Relaxed structures: Pnna GeAsSe(001) on P4/nmm BaHCl(001)

2 cells of GeAsSe(001) on 5 of BaHCl(001), with [010] along [120]; the film is strained by −4.0% and −4.1% in the plane and +4.1% along its normal. The learned potential PET-MAD placed the film on the substrate, for up to three pairs of terminations. DFT then relaxed up to 6 Å on each side of the interface, with the rest of the substrate held and the rest of the film rigid, and the same atoms of each slab alone.

The interface (32 As, 30 Ba, 30 Cl, 32 Ge, 30 H and 32 Se atoms), relaxed in r2SCAN+rVV10:
186
Lattice="4.369 8.7381 0 -8.7381 4.369 0 0 0 57.6" pbc="T T F"
Cl -6.553 4.371 6.737
Cl -2.184 4.371 6.737
Cl 2.185 4.371 6.737
Cl -2.184 8.74 6.737
Cl 2.185 8.74 6.737
Ba -4.367 2.184 7.775
Ba 0.002 2.184 7.775
Ba -4.367 6.553 7.775
Ba 0.003 6.553 7.775
Ba -4.367 10.922 7.775
H -2.189 2.182 9.269
H -4.37 4.366 9.269
H -0.001 4.366 9.269
H -6.558 6.551 9.269
H -2.189 6.552 9.269
H 2.18 6.552 9.269
H -4.37 8.735 9.269
H -0.001 8.735 9.269
H 4.368 8.735 9.269
H -2.189 10.921 9.269
Ba -6.557 4.371 10.757
Ba -2.188 4.371 10.757
Ba 2.181 4.371 10.757
Ba -2.188 8.74 10.757
Ba 2.181 8.74 10.757
Cl -4.369 2.184 11.749
Cl 0 2.185 11.749
Cl -4.369 6.554 11.749
Cl 0 6.554 11.749
Cl -4.369 10.923 11.749
Cl -6.554 4.369 13.951
Cl -2.184 4.369 13.951
Cl 2.184 4.369 13.951
Cl -2.185 8.738 13.951
Cl 2.184 8.738 13.951
Ba -4.369 2.184 14.947
Ba 0 2.185 14.947
Ba -4.369 6.554 14.947
Ba 0 6.554 14.947
Ba -4.369 10.923 14.947
H 0 0 16.444
H -2.184 2.184 16.444
H -4.369 4.369 16.444
H 0 4.369 16.444
H -6.554 6.554 16.444
H -2.184 6.554 16.444
H 2.184 6.554 16.444
H -4.369 8.738 16.444
H 0 8.738 16.444
H -2.185 10.923 16.444
Ba -6.554 4.369 17.941
Ba -2.184 4.369 17.941
Ba 2.184 4.369 17.941
Ba -2.185 8.738 17.941
Ba 2.184 8.738 17.941
Cl -4.369 2.184 18.937
Cl 0 2.185 18.937
Cl -4.369 6.554 18.937
Cl 0 6.554 18.937
Cl -4.369 10.923 18.937
Cl -6.554 4.369 21.139
Cl -2.184 4.369 21.139
Cl 2.184 4.369 21.139
Cl -2.185 8.738 21.139
Cl 2.184 8.738 21.139
Ba -4.369 2.184 22.112
Ba 0.001 2.185 22.126
Ba -4.37 6.547 22.117
Ba -0.002 6.554 22.116
Ba -4.368 10.92 22.13
H -2.192 2.183 23.594
H -8.732 4.37 23.599
H -4.373 4.359 23.601
H -0.001 4.379 23.599
H -6.547 6.549 23.601
H -2.188 6.55 23.598
H 2.175 6.551 23.602
H -4.374 8.722 23.597
H 0.002 8.74 23.594
H -2.171 10.921 23.6
Ba -6.543 4.364 25.083
Ba -2.194 4.364 25.08
Ba 2.176 4.36 25.068
Ba -2.181 8.729 25.066
Ba 2.186 8.747 25.062
Cl 0 2.203 26.009
Cl -4.359 10.901 25.981
Cl -4.372 6.527 26.054
Cl -0.022 6.581 26.053
Cl 0.019 10.899 26.074
Se -6.258 3.405 28.928
Se -2.027 4.696 28.876
Se -1.786 1.096 29.011
Se -6.476 6.958 29.028
As -0.783 8.772 29.142
As -3.144 8.085 29.156
As 1.277 5.846 29.271
As -5.138 10.966 29.31
Ge -1.921 2.945 30.42
Ge -6.38 5.139 30.48
Ge -2.912 6.131 30.538
Ge -1.017 10.685 30.576
Ge 1.502 3.986 30.771
Ge 0.203 7.343 30.849
Ge 3.32 8.463 30.791
Ge -4.115 9.469 30.914
As -3.727 2.892 32.043
As -4.536 5.194 32.056
As -0.214 3.027 32.158
As -8.108 5.094 32.193
Se -1.339 6.351 32.29
Se -2.567 10.457 32.349
Se 1.64 8.287 32.434
Se -5.587 8.509 32.453
Se 0.926 5.274 35.128
Se -3.443 7.458 35.128
Se -0.472 9.37 35.129
Se -4.841 11.554 35.129
As -1.56 1.787 35.353
As -5.929 3.972 35.353
As -2.361 4.112 35.351
As -6.73 6.297 35.351
Ge 2.41 6.23 36.656
Ge -1.959 8.415 36.656
Ge -0.7 5.058 36.829
Ge -5.069 7.242 36.829
Ge 1.148 9.589 36.834
Ge -3.221 11.773 36.834
Ge 0.224 1.864 37.007
Ge -4.145 4.048 37.007
As -0.939 6.947 38.314
As 1.399 7.7 38.315
As -5.308 9.131 38.314
As -2.971 9.885 38.315
Se -4.039 2.283 38.53
Se 0.12 3.63 38.529
Se -8.408 4.467 38.53
Se -4.249 5.815 38.529
Se -1.853 1.193 41.296
Se -6.222 3.378 41.296
Se -2.062 4.72 41.299
Se -6.431 6.905 41.299
As 1.243 5.85 41.514
As -3.126 8.035 41.514
As -0.787 8.793 41.516
As -5.156 10.977 41.516
Ge -1.963 2.955 42.823
Ge -6.332 5.139 42.823
Ge 1.484 3.962 42.999
Ge -2.885 6.147 42.999
Ge 3.328 8.498 42.996
Ge -1.041 10.683 42.996
Ge 0.225 7.321 43.172
Ge -4.144 9.505 43.172
As -3.747 2.879 44.476
As -0.179 3.02 44.478
As -8.116 5.064 44.476
As -4.548 5.204 44.478
Se -1.26 6.367 44.701
Se 1.708 8.276 44.702
Se -5.628 8.552 44.701
Se -2.661 10.46 44.702
Se 0.927 5.272 47.49
Se -3.442 7.457 47.49
Se -0.477 9.377 47.49
Se -4.846 11.562 47.49
As -1.562 1.785 47.732
As -5.931 3.97 47.732
As -2.357 4.117 47.732
As -6.726 6.301 47.732
Ge 2.408 6.236 49.01
Ge -1.961 8.42 49.01
Ge -0.691 5.062 49.196
Ge -5.06 7.246 49.196
Ge 1.14 9.588 49.2
Ge -3.229 11.772 49.2
Ge 0.227 1.861 49.378
Ge -4.142 4.045 49.378
As -0.949 6.955 50.667
As 1.399 7.695 50.672
As -5.319 9.139 50.667
As -2.97 9.88 50.672
Se -4.013 2.287 50.902
Se 0.093 3.624 50.898
Se -8.382 4.472 50.902
Se -4.276 5.808 50.898

The strained slab of Pnna GeAsSe(001) alone (32 As, 32 Ge and 32 Se atoms), relaxed in r2SCAN+rVV10:
96
Lattice="4.369 8.7381 0 -8.7381 4.369 0 0 0 35.84" pbc="T T F"
Se -1.815 1.153 6.945
Se -6.184 3.339 6.944
Se -2.091 4.703 6.945
Se -6.46 6.888 6.943
As 1.245 5.84 7.187
As -3.123 8.026 7.188
As -0.785 8.753 7.186
As -5.154 10.936 7.187
Ge -1.953 2.928 8.453
Ge -6.323 5.114 8.452
Ge 1.483 3.943 8.648
Ge -2.887 6.128 8.648
Ge 3.348 8.464 8.647
Ge -1.022 10.65 8.647
Ge 0.229 7.296 8.844
Ge -4.14 9.481 8.846
As -3.729 2.863 10.109
As -0.177 2.99 10.109
As -8.098 5.048 10.109
As -4.548 5.174 10.108
Se -1.271 6.338 10.354
Se 1.729 8.255 10.352
Se -5.639 8.523 10.355
Se -2.639 10.44 10.353
Se 0.927 5.248 13.137
Se -3.442 7.433 13.137
Se -0.471 9.344 13.138
Se -4.84 11.529 13.138
As -1.558 1.762 13.363
As -5.927 3.946 13.363
As -2.36 4.087 13.361
As -6.729 6.271 13.361
Ge 2.411 6.205 14.665
Ge -1.958 8.389 14.665
Ge -0.699 5.032 14.839
Ge -5.068 7.217 14.839
Ge 1.15 9.563 14.844
Ge -3.219 11.748 14.844
Ge 0.226 1.838 15.016
Ge -4.143 4.022 15.016
As -0.938 6.921 16.324
As 1.4 7.675 16.325
As -5.307 9.105 16.324
As -2.969 9.859 16.325
Se -4.038 2.257 16.54
Se 0.121 3.605 16.539
Se -8.407 4.442 16.54
Se -4.248 5.789 16.539
Se -1.851 1.168 19.306
Se -6.221 3.352 19.306
Se -2.061 4.695 19.308
Se -6.43 6.879 19.308
As 1.245 5.825 19.524
As -3.124 8.009 19.524
As -0.786 8.767 19.526
As -5.155 10.952 19.526
Ge -1.962 2.929 20.832
Ge -6.331 5.114 20.832
Ge 1.486 3.937 21.009
Ge -2.883 6.121 21.009
Ge 3.329 8.473 21.005
Ge -1.04 10.658 21.005
Ge 0.226 7.295 21.182
Ge -4.143 9.48 21.182
As -3.745 2.854 22.486
As -0.177 2.994 22.488
As -8.114 5.038 22.486
As -4.546 5.179 22.488
Se -1.258 6.341 22.711
Se 1.71 8.25 22.711
Se -5.627 8.526 22.711
Se -2.659 10.435 22.711
Se 0.928 5.247 25.5
Se -3.441 7.431 25.5
Se -0.475 9.352 25.499
Se -4.844 11.536 25.499
As -1.56 1.759 25.742
As -5.929 3.944 25.742
As -2.356 4.091 25.741
As -6.725 6.276 25.741
Ge 2.409 6.21 27.019
Ge -1.96 8.394 27.019
Ge -0.689 5.036 27.206
Ge -5.058 7.221 27.206
Ge 1.141 9.562 27.209
Ge -3.228 11.747 27.209
Ge 0.228 1.835 27.387
Ge -4.141 4.02 27.387
As -0.948 6.929 28.677
As 1.4 7.669 28.681
As -5.317 9.114 28.677
As -2.969 9.854 28.681
Se -4.011 2.262 28.912
Se 0.095 3.598 28.908
Se -8.38 4.446 28.912
Se -4.274 5.782 28.908
